Relaxed structures: Pm-3m LuMg(110) on Pm-3m HfRu(110)

3 cells of LuMg(110) on 4 of HfRu(110), with [1-11] along [001]; the film is strained by +0.2% and +0.2% in the plane and +0.0% along its normal. The learned potential PET-MAD placed the film on the substrate, for up to three pairs of terminations. DFT then relaxed up to 6 Å on each side of the interface, with the rest of the substrate held and the rest of the film rigid, and the same atoms of each slab alone.

The interface (24 Hf, 15 Lu, 15 Mg and 24 Ru atoms), relaxed in r2SCAN+rVV10:
78
Lattice="6.4389 0 0 0 9.1059 0 0 0 38.4" pbc="T T F"
Hf 0.005 2.275 6.981
Hf 3.225 2.275 6.981
Hf 0.005 6.828 6.981
Hf 3.225 6.828 6.981
Ru 1.615 4.545 7.205
Ru 4.835 4.545 7.205
Ru 1.615 9.098 7.205
Ru 4.835 9.098 7.205
Ru 1.61 2.274 9.322
Ru 4.83 2.274 9.322
Hf 0.004 4.551 9.273
Hf 3.223 4.551 9.273
Ru 1.61 6.827 9.322
Ru 4.83 6.827 9.322
Hf 0.004 9.104 9.273
Hf 3.223 9.104 9.273
Ru 1.61 0 11.607
Ru 4.829 0 11.607
Hf 0 2.276 11.607
Hf 3.219 2.276 11.607
Ru 1.61 4.553 11.607
Ru 4.829 4.553 11.607
Hf 0 6.829 11.607
Hf 3.219 6.829 11.607
Hf 3.218 0.002 13.869
Ru 1.61 2.277 13.883
Ru 4.827 2.278 13.885
Hf 0 4.551 13.869
Hf 3.219 4.555 13.869
Ru 1.609 6.829 13.883
Ru 4.831 6.828 13.885
Hf 0 9.104 13.869
Ru 1.609 0 16.146
Ru 4.829 0 16.144
Hf 3.215 2.302 16.183
Hf 6.436 2.292 16.175
Ru 1.609 4.553 16.165
Ru 4.829 4.553 16.167
Hf 0.004 6.804 16.183
Hf 3.222 6.814 16.175
Hf 3.208 0.033 18.374
Ru 1.567 2.291 18.425
Ru 4.814 2.272 18.405
Ru 1.65 6.816 18.424
Ru 4.843 6.835 18.405
Hf 0.012 9.074 18.375
Hf 0.005 4.539 18.486
Hf 3.213 4.567 18.486
Mg 3.046 1.8 20.778
Lu 6.251 1.816 20.788
Mg 0.169 7.303 20.778
Lu 3.403 7.288 20.786
Mg 4.828 4.553 21.113
Lu 1.609 4.551 21.258
Mg 4.831 9.101 23.393
Lu 1.611 9.102 23.475
Mg 0.469 2.994 23.7
Lu 3.694 3.03 23.684
Mg 2.759 6.104 23.699
Lu 5.972 6.067 23.686
Mg 2.685 1.514 26.214
Lu 5.905 1.514 26.214
Lu 1.612 4.55 26.214
Mg 4.832 4.55 26.214
Mg 0.539 7.585 26.214
Lu 3.758 7.585 26.214
Mg 0.547 3.027 28.74
Mg 2.693 6.062 28.74
Mg 4.839 9.098 28.74
Lu 3.762 3.028 28.872
Lu 5.908 6.063 28.872
Lu 1.616 9.098 28.872
Lu 5.909 1.516 31.252
Lu 1.617 4.551 31.252
Lu 3.763 7.586 31.252
Mg 2.691 1.515 31.477
Mg 4.837 4.551 31.477
Mg 0.544 7.586 31.477

The strained slab of Pm-3m LuMg(110) alone (15 Lu and 15 Mg atoms), relaxed in r2SCAN+rVV10:
30
Lattice="6.4389 0 0 0 9.1059 0 0 0 24" pbc="T T F"
Mg 2.685 1.512 6.653
Mg 4.831 4.547 6.653
Mg 0.539 7.582 6.653
Lu 5.905 1.511 6.941
Lu 1.612 4.547 6.941
Lu 3.759 7.582 6.941
Lu 3.76 3.028 9.305
Lu 5.906 6.063 9.305
Lu 1.613 9.098 9.305
Mg 0.54 3.028 9.462
Mg 2.687 6.063 9.462
Mg 4.833 9.098 9.462
Mg 2.682 1.513 12
Lu 5.901 1.513 12
Lu 1.609 4.548 12
Mg 4.828 4.548 12
Mg 0.536 7.584 12
Lu 3.755 7.584 12
Mg 0.543 3.026 14.526
Mg 2.689 6.061 14.526
Mg 4.836 9.096 14.526
Lu 3.759 3.026 14.658
Lu 5.905 6.062 14.658
Lu 1.612 9.097 14.658
Lu 5.906 1.514 17.038
Lu 1.613 4.55 17.038
Lu 3.76 7.585 17.038
Mg 2.687 1.514 17.264
Mg 4.833 4.55 17.264
Mg 0.541 7.585 17.264
